Relaxed point defects in HgSe31Mg30Zn (Pm)

Each is one defect in a periodic cell, named by the atoms that it adds and removes. Nearby atoms may have rearranged, and its site needn't be the most stable one. Unless it was free, the lattice is the bulk crystal's, which may come from another functional.

Zn in place of one Se atom (HgMg30Se30Zn2, charge -3, atomic moments summing to 0.3 μB), relaxed in r2SCAN+rVV10:
63
Lattice="-0.0052 0 10.8782 10.9105 0 -0.0052 0 10.9115 0" pbc="T T T"
Mg 5.533 2.717 0.023
Se 8.17 2.724 0.046
Se 10.909 5.448 0.021
Mg 2.786 5.528 0.018
Se 5.528 5.483 0.019
Se 8.109 8.095 0.034
Mg 5.409 8.203 0.04
Mg 10.855 8.304 0.047
Mg 8.204 5.412 0.06
Mg 8.104 10.827 0.156
Hg 10.817 0.155 0.48
Zn 10.856 2.118 2.444
Mg 2.719 2.743 2.633
Mg 5.466 5.436 2.743
Se 10.89 8.015 2.745
Mg 8.227 8.196 2.75
Mg 2.636 8.263 2.687
Mg 5.334 10.889 2.735
Se 2.686 0.039 2.784
Mg 8.161 2.585 2.831
Se 5.454 2.748 2.765
Mg 0.055 5.307 2.784
Se 8.204 5.37 2.777
Se 2.77 5.465 2.754
Se 5.418 8.123 2.757
Se 7.942 10.829 2.815
Mg 10.853 2.662 5.17
Mg 2.638 0.012 5.367
Se 2.719 2.766 5.436
Mg 2.722 5.455 5.436
Se 2.717 8.145 5.447
Mg 5.433 8.189 5.449
Mg 10.898 8.225 5.387
Mg 8.203 10.881 5.449
Mg 5.434 2.689 5.463
Se 8.143 2.713 5.548
Se 5.472 5.443 5.479
Mg 8.195 5.421 5.479
Se 10.903 5.398 5.498
Se 8.167 8.134 5.485
Se 5.476 10.89 5.498
Se 10.854 10.89 5.548
Se 2.81 10.895 7.989
Mg 2.77 2.698 8.136
Se 2.749 5.456 8.136
Se 0.041 2.666 8.219
Se 5.496 2.723 8.162
Mg 8.226 2.668 8.238
Mg 0.032 5.404 8.193
Mg 5.476 5.428 8.196
Se 8.21 5.419 8.196
Se 0.002 8.124 8.183
Se 5.47 8.144 8.17
Mg 2.731 8.2 8.176
Mg 8.201 8.156 8.208
Mg 0.089 10.835 8.242
Mg 5.466 10.889 8.193
Se 8.193 10.866 8.251
Zn 2.388 0.185 10.667
Mg 0.302 2.841 10.808
Se 2.936 2.941 10.811
Se 2.717 8.12 10.867
Se 5.383 10.902 10.867

Se in place of one Mg atom (HgMg29Se32Zn, charge +4), loosely relaxed in r2SCAN+rVV10:
63
Lattice="-0.0052 0 10.8782 10.9105 0 -0.0052 0 10.9115 0" pbc="T T T"
Mg 7.976 0.008 0.016
Se 8.255 2.655 -0.002
Mg 10.885 8.016 0.008
Zn 2.968 0.002 0.196
Hg 0.014 0.009 2.52
Se 2.754 0.008 2.749
Mg 5.452 0.004 2.72
Se -0.001 2.66 2.687
Se 5.447 2.728 2.678
Mg 2.757 2.753 2.729
Mg 8.135 2.753 2.728
Mg 10.9 5.446 2.694
Se 2.68 5.465 2.654
Mg 5.456 5.457 2.706
Se 8.216 5.461 2.682
Mg 2.757 8.174 2.731
Se 5.441 8.187 2.676
Mg 8.129 8.16 2.728
Se 10.895 8.247 2.682
Se 8.152 10.9 2.698
Mg 2.818 0.007 5.413
Mg 8.094 0.004 5.431
Se 2.688 2.735 5.438
Mg 5.436 2.75 5.416
Se 8.189 2.711 5.437
Mg 10.893 2.803 5.41
Mg 2.741 5.459 5.421
Se 5.443 5.46 5.423
Mg 8.149 5.458 5.42
Se 10.904 5.457 5.408
Mg 10.89 8.097 5.384
Se 2.684 8.185 5.438
Mg 5.438 8.166 5.414
Se 8.192 8.205 5.445
Se 5.455 10.91 5.45
Se 10.894 10.9 5.587
Se 0.101 10.846 7.983
Mg 5.564 0 8.107
Mg 8.146 2.74 8.146
Mg 2.743 2.758 8.148
Mg -0.004 5.369 8.091
Mg 5.452 5.452 8.121
Mg 2.768 8.151 8.138
Mg 8.124 8.167 8.144
Se 2.62 10.905 8.106
Se 8.246 -0.001 8.196
Se 5.431 2.693 8.16
Se 10.902 2.654 8.166
Se 2.676 5.459 8.2
Se 8.224 5.463 8.169
Se 5.433 8.217 8.165
Se 0.005 8.279 8.161
Se 5.411 0.005 10.801
Se 0.022 5.466 10.824
Se 5.418 5.462 10.846
Se 2.589 2.476 10.872
Mg 5.433 2.742 10.863
Mg 10.888 2.904 10.863
Mg 2.739 5.503 10.872
Mg 8.15 5.457 10.872
Mg 5.441 8.182 10.866
Se 8.254 8.273 10.867
Se 2.584 8.428 10.864

Se in place of one Mg atom (HgMg29Se32Zn, charge -2), loosely relaxed in r2SCAN+rVV10:
63
Lattice="-0.0052 0 10.8782 10.9105 0 -0.0052 0 10.9115 0" pbc="T T T"
Se 0.046 0.002 0.009
Se 2.879 0.002 2.554
Mg 2.718 2.709 2.628
Mg 8.199 2.718 2.64
Se 5.461 2.759 2.646
Se 0.003 2.883 2.645
Mg 5.457 5.454 2.644
Se 8.151 5.455 2.644
Se 5.459 8.149 2.648
Mg 2.719 8.201 2.631
Mg 8.195 8.19 2.645
Mg 5.443 10.91 2.636
Mg 0.002 5.447 2.651
Se 2.761 5.455 2.653
Se -0.001 8.014 2.666
Hg 0.012 10.907 2.656
Se 8.014 10.909 2.666
Se 2.725 2.711 5.35
Se -0.002 10.905 5.256
Mg 5.446 2.718 5.37
Se 8.173 2.729 5.352
Mg 10.904 2.71 5.405
Se -0.003 5.449 5.375
Mg 2.712 5.451 5.367
Se 5.448 5.453 5.362
Mg 8.184 5.451 5.369
Se 2.728 8.193 5.35
Mg 5.446 8.188 5.372
Se 8.17 8.174 5.356
Mg 10.903 8.19 5.412
Mg 2.694 10.908 5.424
Se 5.418 10.91 5.365
Mg 8.184 10.907 5.409
Mg 5.458 0 8.09
Se 8.102 0 8.076
Mg 2.673 2.674 8.091
Mg 8.234 2.676 8.083
Se -0.001 2.807 8.089
Se 5.456 2.758 8.08
Mg -0.001 5.455 8.089
Se 2.758 5.456 8.069
Mg 5.454 5.454 8.083
Se 8.149 5.455 8.082
Se -0.001 8.103 8.088
Mg 2.674 8.232 8.093
Se 5.455 8.151 8.084
Mg 8.235 8.237 8.085
Se 2.812 10.909 8.163
Zn 2.724 0.003 10.746
Mg 8.191 0.002 10.749
Se 5.45 -0.001 10.791
Mg 0.01 2.719 10.761
Se 2.74 2.741 10.806
Mg 5.449 2.716 10.794
Se 8.174 2.725 10.811
Se -0.006 5.46 10.805
Mg 2.721 5.457 10.791
Se 5.462 5.459 10.805
Mg 8.191 5.456 10.795
Mg 0.01 8.19 10.762
Se 2.73 8.172 10.811
Mg 5.446 8.197 10.798
Se 8.18 8.188 10.816

Se in place of one Mg atom (HgMg29Se32Zn, charge +1, atomic moments summing to 0.7 μB), loosely relaxed in r2SCAN+rVV10:
63
Lattice="-0.0052 0 10.8782 10.9105 0 -0.0052 0 10.9115 0" pbc="T T T"
Se 2.699 2.652 0.014
Se 8.211 2.692 0.016
Mg 0.003 2.872 0.005
Mg 2.735 5.456 0.001
Se 5.452 5.452 0.042
Mg 8.185 5.455 0.003
Mg 0.004 8.044 0.002
Se 8.21 8.213 0.011
Se 2.704 8.258 0.007
Mg 8.107 10.907 -0.001
Hg 0.079 0.007 0.934
Se 2.769 0 2.633
Se 5.446 2.631 2.719
Mg 2.663 2.715 2.738
Mg 8.237 2.73 2.742
Se 10.903 2.774 2.681
Se 8.124 5.45 2.713
Mg -0.002 5.455 2.717
Se 2.781 5.459 2.71
Mg 5.453 5.452 2.732
Se 10.901 8.127 2.674
Mg 2.66 8.197 2.729
Mg 8.238 8.178 2.735
Se 5.456 8.279 2.701
Se 5.481 10.906 2.692
Se 8.093 10.909 2.724
Se 0.003 0.002 5.325
Mg 2.674 0.007 5.422
Mg 10.902 2.683 5.39
Mg 2.711 5.461 5.446
Se 5.446 5.462 5.401
Mg 8.186 5.46 5.449
Se 10.907 5.457 5.45
Se 2.725 8.202 5.444
Se 8.171 8.193 5.442
Mg 10.903 8.235 5.38
Mg 8.225 0.003 5.458
Se 2.722 2.723 5.45
Mg 5.443 2.721 5.48
Se 8.169 2.726 5.451
Mg 5.448 8.198 5.472
Se 5.422 0.006 5.598
Mg 0.007 0.002 7.884
Mg 5.445 0.002 8.14
Mg -0.005 5.456 8.131
Mg 5.449 5.456 8.146
Mg 2.71 2.727 8.171
Mg 8.183 2.73 8.166
Se 10.901 2.682 8.205
Se 5.448 2.762 8.174
Se 2.723 5.457 8.177
Se 8.177 5.457 8.175
Mg 2.712 8.188 8.164
Se 5.45 8.151 8.168
Mg 8.185 8.182 8.16
Se 10.903 8.23 8.2
Se 8.258 10.91 8.215
Se 2.646 0.003 8.295
Se 5.477 10.91 10.686
Se 0.006 5.455 10.838
Mg 5.451 8.182 10.844
Mg 5.446 2.726 10.852
Zn 2.996 10.91 10.859

Se in place of one Mg atom (HgMg29Se32Zn, charge +3, atomic moments summing to 0.6 μB), loosely relaxed in r2SCAN+rVV10:
63
Lattice="-0.0052 0 10.8782 10.9105 0 -0.0052 0 10.9115 0" pbc="T T T"
Zn 2.968 0.002 0.13
Hg 0.001 0.007 2.72
Se 2.751 0.007 2.704
Mg 5.444 0.004 2.727
Se -0.001 2.716 2.663
Mg 2.745 2.746 2.714
Se 5.447 2.727 2.673
Mg 8.147 2.748 2.707
Se 2.697 5.464 2.652
Mg 5.453 5.458 2.71
Se 8.197 5.458 2.673
Mg 10.9 5.452 2.712
Mg 2.741 8.177 2.714
Se 5.441 8.189 2.67
Mg 8.141 8.162 2.707
Se 10.891 8.196 2.66
Se 8.139 10.901 2.664
Mg 2.729 0.003 5.425
Se 2.698 2.738 5.421
Mg 5.436 2.739 5.409
Se 8.178 2.719 5.416
Mg 10.892 2.737 5.406
Mg 2.728 5.458 5.412
Se 5.44 5.457 5.425
Mg 8.157 5.456 5.41
Se 10.902 5.458 5.436
Se 2.699 8.179 5.422
Mg 5.436 8.174 5.407
Se 8.173 8.191 5.421
Mg 10.889 8.165 5.395
Mg 8.15 10.91 5.425
Se 5.439 0.001 5.458
Se 10.885 10.902 5.495
Mg 5.561 0.002 8.122
Mg 8.155 2.734 8.124
Mg 2.741 2.75 8.13
Mg -0.002 5.406 8.116
Mg 5.454 5.455 8.121
Mg 2.753 8.161 8.125
Mg 8.143 8.176 8.122
Se 8.245 0.002 8.188
Se 10.904 2.648 8.172
Se 5.434 2.7 8.156
Se 2.686 5.456 8.191
Se 8.217 5.459 8.161
Se 5.435 8.214 8.16
Se 0.005 8.275 8.171
Se 2.62 10.908 8.154
Se 0.107 10.875 8.339
Se 5.424 0.006 10.813
Se 0.019 5.46 10.828
Se 5.424 5.46 10.845
Se 8.247 8.26 10.845
Mg 7.99 0.003 10.866
Se 2.612 2.508 10.857
Mg 5.439 2.738 10.858
Se 8.246 2.658 10.854
Mg 10.896 2.892 10.855
Mg 2.735 5.485 10.868
Mg 8.159 5.456 10.862
Mg 10.89 8.023 10.865
Mg 5.439 8.183 10.859
Se 2.608 8.399 10.852

Se in place of one Hg atom (Mg30Se32Zn, charge +2), loosely relaxed in r2SCAN+rVV10:
63
Lattice="-0.0052 0 10.8782 10.9105 0 -0.0052 0 10.9115 0" pbc="T T T"
Se 8.245 8.25 0
Se 0.073 10.744 2.228
Se 2.577 10.882 2.527
Se 10.902 2.652 2.636
Mg 2.709 2.734 2.701
Se 5.432 2.686 2.682
Mg 8.18 2.729 2.712
Mg 10.901 5.289 2.676
Mg 5.451 5.443 2.702
Se 2.694 5.458 2.678
Se 8.202 5.468 2.682
Mg 2.767 8.149 2.703
Se 5.444 8.207 2.684
Mg 8.137 8.166 2.72
Se 0.004 8.294 2.658
Mg 5.568 10.901 2.684
Se 8.239 10.899 2.655
Se 0.019 0.008 5.436
Mg 2.671 0.007 5.416
Se 5.423 0.004 5.373
Mg 8.249 0.011 5.42
Se 2.713 2.716 5.412
Mg 5.443 2.738 5.424
Se 8.178 2.727 5.415
Mg 10.901 2.676 5.402
Se -0.003 5.479 5.374
Mg 2.725 5.46 5.421
Se 5.446 5.461 5.402
Mg 8.173 5.466 5.424
Se 2.717 8.207 5.412
Mg 5.449 8.184 5.433
Se 8.182 8.204 5.422
Mg 10.904 8.252 5.457
Mg 0.006 0.018 7.934
Mg 5.455 0.008 8.11
Mg 2.717 2.735 8.138
Se 5.446 2.719 8.149
Mg 8.17 2.738 8.137
Se 2.709 5.46 8.146
Mg 5.449 5.458 8.12
Mg 10.902 5.462 8.113
Mg 2.724 8.184 8.139
Mg 8.173 8.19 8.142
Se 8.226 0.008 8.197
Se 10.899 2.698 8.196
Se 8.188 5.464 8.151
Se 5.448 8.205 8.156
Se 10.904 8.24 8.2
Se 2.675 0.005 8.274
Mg 5.44 2.743 10.849
Mg 2.738 5.461 10.842
Mg 8.17 5.461 10.849
Zn 2.975 10.91 10.814
Se 5.448 0.003 10.863
Mg 8.031 0.005 10.852
Se 2.664 2.639 10.863
Se 8.229 2.674 10.873
Mg 0.003 2.902 10.856
Se 0.001 5.474 10.868
Se 5.449 5.458 10.86
Mg 0.011 8.057 10.853
Mg 5.443 8.174 10.852
Se 2.67 8.267 10.867

Se in place of one Hg atom (Mg30Se32Zn, charge -2), loosely relaxed in r2SCAN+rVV10:
63
Lattice="-0.0052 0 10.8782 10.9105 0 -0.0052 0 10.9115 0" pbc="T T T"
Se 2.737 2.724 0.001
Mg 5.447 2.707 0.023
Se 8.173 2.729 0.001
Mg 2.717 5.453 0.023
Se 5.459 5.456 -0.003
Mg 8.194 5.454 0.023
Se 2.737 8.176 0.001
Mg 5.446 8.202 0.023
Se 8.171 8.178 0
Mg 0.006 2.679 0.058
Mg 0.009 8.237 0.057
Zn 2.645 10.909 0.074
Mg 8.229 10.91 0.056
Se 2.809 0 2.681
Se 8.087 0 2.723
Mg 2.676 2.674 2.721
Mg 8.233 2.675 2.728
Se -0.001 2.815 2.727
Se 5.457 2.762 2.73
Mg 0.003 5.455 2.734
Se 2.764 5.454 2.734
Mg 5.456 5.455 2.73
Se 8.15 5.455 2.73
Se -0.001 8.091 2.73
Se 5.457 8.146 2.731
Mg 2.675 8.237 2.718
Mg 8.236 8.235 2.727
Mg 5.45 10.91 2.713
Mg 2.665 0 5.387
Mg 8.232 0 5.391
Mg 0.001 2.674 5.397
Mg 5.452 2.714 5.437
Mg 2.713 5.455 5.436
Mg 8.195 5.456 5.437
Mg 0.001 8.235 5.397
Mg 5.454 8.197 5.437
Se -0.002 -0.001 5.536
Se 5.438 0.001 5.475
Se 2.737 2.728 5.458
Se 8.172 2.734 5.459
Se 0 5.453 5.485
Se 5.455 5.456 5.464
Se 2.737 8.182 5.457
Se 8.174 8.179 5.458
Se 2.762 0 8.22
Mg 5.447 0 8.171
Se 8.142 0.001 8.17
Mg 2.713 2.707 8.176
Se 5.455 2.742 8.167
Mg 8.197 2.714 8.171
Se -0.001 2.762 8.167
Mg 0.001 5.452 8.171
Se 2.741 5.456 8.165
Mg 5.454 5.455 8.17
Se 8.168 5.456 8.169
Se -0.001 8.139 8.164
Mg 2.713 8.203 8.177
Se 5.456 8.168 8.167
Mg 8.198 8.199 8.171
Mg 0.008 10.907 8.177
Se 0.049 0.006 10.821
Se 5.423 -0.001 10.85
Se 10.902 5.456 10.852

Se in place of one Hg atom (Mg30Se32Zn, charge +1, atomic moments summing to 0.6 μB), loosely relaxed in r2SCAN+rVV10:
63
Lattice="-0.0052 0 10.8782 10.9105 0 -0.0052 0 10.9115 0" pbc="T T T"
Se 8.224 2.683 -0.002
Se 8.228 8.231 0.005
Mg 0.011 2.837 0.073
Mg 0.014 8.104 0.084
Se 10.831 10.886 1.848
Se 2.57 10.897 2.447
Se 8.264 0.008 2.605
Mg 5.454 10.906 2.627
Mg 2.687 2.727 2.706
Se 5.439 2.672 2.685
Mg 8.196 2.756 2.723
Se 10.896 2.862 2.733
Se 2.759 5.448 2.701
Mg 10.902 5.444 2.719
Mg 5.443 5.451 2.701
Se 8.13 5.457 2.697
Mg 2.698 8.164 2.71
Se 5.446 8.23 2.688
Mg 8.193 8.156 2.73
Se 10.903 8.038 2.75
Se 5.437 -0.001 5.347
Se 0.025 0.005 5.361
Mg 8.267 0.001 5.389
Mg -0.003 2.691 5.432
Se 2.73 2.69 5.429
Mg 5.449 2.731 5.422
Se 8.173 2.713 5.435
Mg 2.718 5.45 5.419
Se 5.45 5.456 5.42
Mg 8.187 5.457 5.424
Mg 0.001 8.226 5.446
Se 2.732 8.214 5.431
Mg 5.455 8.179 5.426
Se 8.179 8.201 5.438
Mg 2.669 10.908 5.362
Se 0 5.454 5.493
Mg 0.016 0.006 7.889
Mg 5.457 0.001 8.084
Se 5.45 2.712 8.148
Se 2.723 5.453 8.141
Mg 5.449 5.456 8.129
Se 8.227 0.003 8.166
Mg 2.714 2.73 8.153
Mg 8.18 2.736 8.15
Se 10.903 2.657 8.234
Mg -0.004 5.458 8.165
Se 8.178 5.459 8.154
Mg 2.718 8.174 8.157
Se 5.452 8.201 8.153
Mg 8.185 8.182 8.155
Se -0.004 8.261 8.238
Se 2.686 10.91 8.27
Se 5.473 0.001 10.818
Mg 8.087 0.001 10.821
Se -0.002 5.467 10.842
Zn 2.987 10.907 10.807
Se 2.685 2.674 10.865
Mg 5.444 2.744 10.859
Mg 2.729 5.454 10.857
Se 5.457 5.454 10.852
Mg 8.186 5.456 10.862
Se 2.689 8.227 10.871
Mg 5.447 8.166 10.862

Se in place of one Hg atom (Mg30Se32Zn, charge +3, atomic moments summing to 0.6 μB), loosely relaxed in r2SCAN+rVV10:
63
Lattice="-0.0052 0 10.8782 10.9105 0 -0.0052 0 10.9115 0" pbc="T T T"
Se 5.441 0.001 -0.003
Se 0.01 5.451 0.001
Se 0 0.019 2.523
Se 10.899 2.629 2.65
Se 10.908 8.289 2.645
Se 2.612 10.904 2.568
Mg 5.425 0.002 2.712
Se 8.28 0.004 2.656
Mg 2.751 2.744 2.696
Se 5.452 2.693 2.676
Mg 8.151 2.762 2.701
Se 2.69 5.452 2.669
Mg 5.455 5.459 2.703
Se 8.216 5.458 2.673
Mg 10.905 5.47 2.705
Mg 2.752 8.166 2.692
Se 5.456 8.222 2.676
Mg 8.153 8.152 2.698
Mg 0 2.729 5.443
Se 2.714 2.7 5.401
Mg 5.453 2.736 5.422
Se 8.196 2.71 5.402
Se 0.004 5.452 5.387
Mg 2.739 5.451 5.42
Se 5.452 5.453 5.4
Mg 8.171 5.453 5.418
Mg 0.001 8.173 5.442
Se 2.715 8.205 5.398
Mg 5.455 8.169 5.42
Se 8.197 8.198 5.399
Se 0.01 10.903 5.359
Mg 2.732 10.906 5.433
Se 5.444 10.909 5.387
Mg 8.173 10.909 5.447
Mg 0.001 0.002 7.967
Mg 5.448 0.001 8.114
Mg 2.731 2.731 8.128
Se 5.449 2.709 8.147
Mg 8.166 2.735 8.125
Se 2.706 5.45 8.148
Mg -0.004 5.457 8.113
Mg 5.451 5.455 8.12
Se 8.197 5.452 8.147
Mg 2.733 8.17 8.126
Se 5.449 8.204 8.148
Mg 8.168 8.172 8.123
Se 10.903 2.667 8.176
Se -0.004 8.246 8.179
Se 2.655 10.909 8.238
Se 8.243 10.91 8.179
Mg 7.996 -0.001 10.828
Mg 5.447 2.74 10.842
Mg 0.008 2.9 10.83
Mg 2.745 5.456 10.838
Mg 8.166 5.453 10.842
Mg 0.01 8.006 10.832
Mg 5.444 8.167 10.844
Zn 2.969 10.908 10.816
Se 2.652 2.61 10.858
Se 8.252 2.651 10.863
Se 5.449 5.453 10.862
Se 2.657 8.297 10.856
Se 8.255 8.262 10.86

Se in place of one Zn atom (HgMg30Se32, charge +2), loosely relaxed in r2SCAN+rVV10:
63
Lattice="-0.0052 0 10.8782 10.9105 0 -0.0052 0 10.9115 0" pbc="T T T"
Hg 10.899 0.01 2.528
Se 2.786 0.031 2.607
Se 0.04 2.71 2.646
Se 0.032 8.194 2.641
Mg 5.461 10.909 2.623
Se 5.479 2.742 2.687
Mg 8.184 2.743 2.708
Mg 2.781 2.756 2.733
Mg 0.006 5.449 2.695
Se 2.718 5.459 2.659
Mg 5.481 5.456 2.696
Se 8.22 5.457 2.676
Mg 2.78 8.183 2.706
Se 5.47 8.167 2.685
Mg 8.177 8.164 2.705
Se 8.151 10.899 2.676
Mg 2.683 0.008 5.371
Mg 0.004 2.709 5.424
Se 2.723 2.712 5.422
Mg 5.475 2.725 5.415
Se 8.21 2.714 5.413
Se 0.016 5.458 5.406
Mg 2.74 5.464 5.413
Se 5.45 5.451 5.412
Mg 8.178 5.453 5.413
Mg 0 8.2 5.428
Se 2.721 8.214 5.413
Mg 5.471 8.178 5.412
Se 8.204 8.186 5.414
Se 0.009 10.908 5.389
Se 5.41 10.909 5.416
Mg 8.186 10.904 5.423
Mg 0 10.909 7.94
Se 5.471 2.718 8.142
Mg 8.196 2.723 8.133
Mg 2.759 2.753 8.107
Mg 5.475 5.448 8.123
Se 8.21 5.449 8.15
Mg 0.004 5.454 8.116
Mg 2.756 8.17 8.126
Se 5.466 8.179 8.138
Mg 8.194 8.177 8.13
Se 2.677 0.006 8.246
Se 0.027 2.667 8.203
Se 2.722 5.449 8.162
Se 0.028 8.238 8.197
Mg 5.482 10.904 8.172
Se 8.255 10.906 8.182
Se 2.246 0.083 10.83
Se 0.022 5.45 10.844
Se 5.426 5.444 10.849
Mg 2.726 5.561 10.847
Mg 0.007 8.007 10.844
Se 5.487 10.905 10.832
Se 2.678 2.609 10.862
Mg 5.495 2.668 10.853
Se 8.268 2.666 10.867
Mg 0.003 2.889 10.852
Mg 8.17 5.452 10.85
Mg 5.47 8.233 10.851
Se 8.265 8.229 10.861
Se 2.676 8.281 10.852
Mg 7.981 10.901 10.851

Se in place of one Zn atom (HgMg30Se32, charge +4), loosely relaxed in r2SCAN+rVV10:
63
Lattice="-0.0052 0 10.8782 10.9105 0 -0.0052 0 10.9115 0" pbc="T T T"
Se 2.829 0.02 2.618
Hg 10.892 0.011 2.611
Se 0.008 2.636 2.606
Se 0.003 8.282 2.602
Se 8.058 10.895 2.606
Se 5.445 2.742 2.67
Mg 8.14 2.744 2.714
Mg 2.759 2.766 2.727
Mg 10.896 5.45 2.704
Se 2.679 5.461 2.654
Mg 5.464 5.458 2.717
Se 8.221 5.459 2.664
Mg 2.753 8.152 2.74
Se 5.429 8.174 2.667
Mg 8.134 8.163 2.714
Mg 5.462 0.003 2.783
Se 2.695 2.685 5.413
Mg 5.451 2.742 5.416
Se 8.191 2.697 5.407
Mg 10.889 2.714 5.43
Se 0.004 5.453 5.397
Mg 2.731 5.451 5.418
Se 5.437 5.453 5.415
Mg 8.168 5.45 5.413
Se 2.694 8.219 5.41
Mg 5.449 8.163 5.416
Se 8.183 8.201 5.408
Mg 10.882 8.187 5.436
Se 0.013 10.9 5.399
Mg 2.723 10.906 5.402
Se 5.427 10.908 5.425
Mg 8.176 10.904 5.4
Mg 10.855 0.001 7.924
Mg 5.486 0 8.045
Mg 8.149 2.742 8.113
Mg 2.711 2.762 8.102
Mg 5.451 5.455 8.111
Mg 10.887 5.458 8.105
Mg 2.709 8.145 8.09
Mg 8.148 8.165 8.112
Se 10.895 2.65 8.217
Se 5.418 2.702 8.16
Se 2.696 5.456 8.176
Se 8.189 5.453 8.158
Se 5.417 8.207 8.163
Se 10.894 8.259 8.215
Se 8.195 10.909 8.235
Se 2.664 10.903 8.263
Mg 10.872 2.921 10.832
Mg 2.763 5.406 10.85
Mg 8.162 5.45 10.849
Mg 10.848 7.995 10.83
Se 5.291 10.905 10.828
Mg 8.152 0.001 10.863
Se 2.681 2.626 10.859
Se 8.203 2.637 10.859
Mg 5.48 2.813 10.853
Se 0.032 5.461 10.863
Se 5.436 5.457 10.852
Mg 5.489 8.094 10.853
Se 2.673 8.297 10.853
Se 8.2 8.274 10.855
Se 2.9 10.87 10.863

Se in place of one Zn atom (HgMg30Se32, charge -2), loosely relaxed in r2SCAN+rVV10:
63
Lattice="-0.0052 0 10.8782 10.9105 0 -0.0052 0 10.9115 0" pbc="T T T"
Hg 0.127 10.901 2.578
Mg 5.459 10.909 2.634
Mg 2.769 2.689 2.651
Se 5.504 2.737 2.701
Mg 8.218 2.725 2.676
Se 0.029 2.827 2.7
Mg 0.05 5.45 2.681
Se 2.782 5.458 2.733
Mg 5.484 5.454 2.68
Se 8.203 5.451 2.704
Se 0.017 8.075 2.713
Mg 2.768 8.228 2.652
Se 5.501 8.17 2.702
Mg 8.213 8.177 2.68
Se 8.167 10.904 2.727
Se 2.822 0.007 2.8
Mg 2.772 0.002 5.431
Mg 0.045 2.716 5.409
Mg 5.474 2.711 5.41
Se 8.216 2.734 5.405
Se 2.758 2.763 5.417
Se 0.015 5.449 5.427
Mg 8.213 5.45 5.407
Mg 2.757 5.456 5.417
Se 5.499 5.451 5.414
Mg 0.04 8.182 5.417
Se 2.756 8.152 5.415
Mg 5.473 8.192 5.411
Se 8.214 8.166 5.408
Se 5.531 10.907 5.412
Mg 8.213 10.905 5.417
Se -0.003 10.903 5.454
Se 2.771 -0.001 8.05
Se 0.02 2.742 8.117
Se 5.495 2.733 8.12
Mg 8.215 2.709 8.14
Mg 0.042 5.451 8.138
Se 2.762 5.457 8.101
Mg 5.473 5.45 8.139
Se 8.208 5.451 8.115
Se 0.018 8.163 8.122
Se 5.494 8.169 8.121
Mg 8.213 8.194 8.141
Mg 0.091 10.908 8.131
Se 8.201 10.907 8.093
Mg 2.755 2.673 8.19
Mg 2.753 8.238 8.19
Mg 5.437 10.907 8.177
Se 5.568 -0.001 10.848
Mg 8.192 -0.001 10.826
Se 10.83 0.006 10.754
Mg 0.08 2.689 10.842
Se 5.519 5.458 10.846
Mg 8.21 5.452 10.848
Se 10.902 5.458 10.832
Mg 0.073 8.215 10.843
Mg 5.43 2.676 10.85
Se 2.754 2.818 10.86
Se 8.212 2.758 10.852
Mg 2.757 5.457 10.857
Se 2.748 8.097 10.863
Mg 5.427 8.234 10.851
Se 8.211 8.151 10.852

Se in place of one Zn atom (HgMg30Se32, charge +1, atomic moments summing to 0.6 μB), relaxed in r2SCAN+rVV10:
63
Lattice="-0.0052 0 10.8782 10.9105 0 -0.0052 0 10.9115 0" pbc="T T T"
Se 2.606 2.576 0.017
Mg 5.48 2.661 0
Se 8.236 2.673 0.005
Mg 10.857 2.904 0
Se 8.237 8.222 0
Hg 10.895 0.021 1.815
Se 2.749 5.438 2.648
Mg 5.447 10.902 2.64
Se 5.495 2.729 2.697
Mg 8.216 2.74 2.742
Se 0.031 2.78 2.69
Mg 5.48 5.448 2.707
Mg 0.023 5.462 2.704
Se 8.202 5.452 2.687
Se 0.032 8.15 2.677
Mg 2.763 8.224 2.723
Se 5.492 8.165 2.687
Mg 8.215 8.16 2.732
Se 8.263 10.901 2.654
Se 2.835 0.007 2.816
Mg 2.761 2.689 2.777
Se 0 0.004 5.363
Mg 2.682 0 5.39
Mg 0.018 2.682 5.41
Mg 5.478 2.716 5.431
Se 8.21 2.725 5.444
Se 2.747 2.764 5.441
Se 0.015 5.46 5.435
Mg 2.74 5.46 5.414
Se 5.47 5.451 5.425
Mg 8.194 5.455 5.422
Mg 0.021 8.236 5.405
Se 2.747 8.151 5.433
Mg 5.476 8.186 5.423
Se 8.21 8.18 5.437
Se 5.527 10.907 5.408
Mg 8.258 10.905 5.432
Mg 0.075 0.006 7.904
Se 2.803 10.91 8.048
Mg 2.767 2.724 8.106
Mg 5.48 5.444 8.131
Mg 0.02 5.456 8.115
Mg 2.767 8.186 8.137
Mg 8.212 8.177 8.147
Se 0.036 2.667 8.213
Se 5.482 2.722 8.171
Mg 8.212 2.719 8.15
Se 2.732 5.434 8.19
Se 8.214 5.447 8.163
Se 0.037 8.249 8.205
Se 5.485 8.166 8.165
Mg 5.516 10.9 8.16
Se 8.278 10.905 8.223
Se 5.391 0 10.845
Se 1.94 0.166 10.797
Se 10.899 5.449 10.824
Se 5.403 5.427 10.855
Mg 8.14 5.455 10.867
Mg 2.69 5.624 10.857
Mg 10.888 8 10.872
Mg 5.421 8.236 10.869
Se 2.64 8.273 10.861
Mg 7.904 10.897 10.86
